Relaxed structures from a DFT study of gaseous SbO(OH); name: hydroxooxoantimony

They can include metastable forms and fragments. An ion may have rearranged or come apart. Learned potentials proposed many of the starting structures.

The neutral form of SbO(OH) (1 H, 2 O and 1 Sb atoms, singlet), relaxed in ωB97X-D3(BJ):
4
pbc="F F F"
Sb -0.4 -0.753 0.8
O 0.819 -1.492 -0.285
O -0.507 1.062 0.118
H 0.089 1.183 -0.633

The cation of SbO(OH) (1 H, 2 O and 1 Sb atoms, charge +1, doublet), relaxed in ωB97X-D3(BJ):
4
pbc="F F F"
Sb 0.518 1.034 -0.407
O 0.499 0.722 1.488
O -0.36 -0.552 -0.868
H -0.657 -1.203 -0.213

The anion of SbO(OH) (1 H, 2 O and 1 Sb atoms, charge -1, doublet), relaxed in ωB97X-D3(BJ):
4
pbc="F F F"
Sb -0.501 -0.654 0.902
O 0.78 -1.509 -0.128
O -0.47 1.152 -0.042
H 0.191 1.011 -0.731
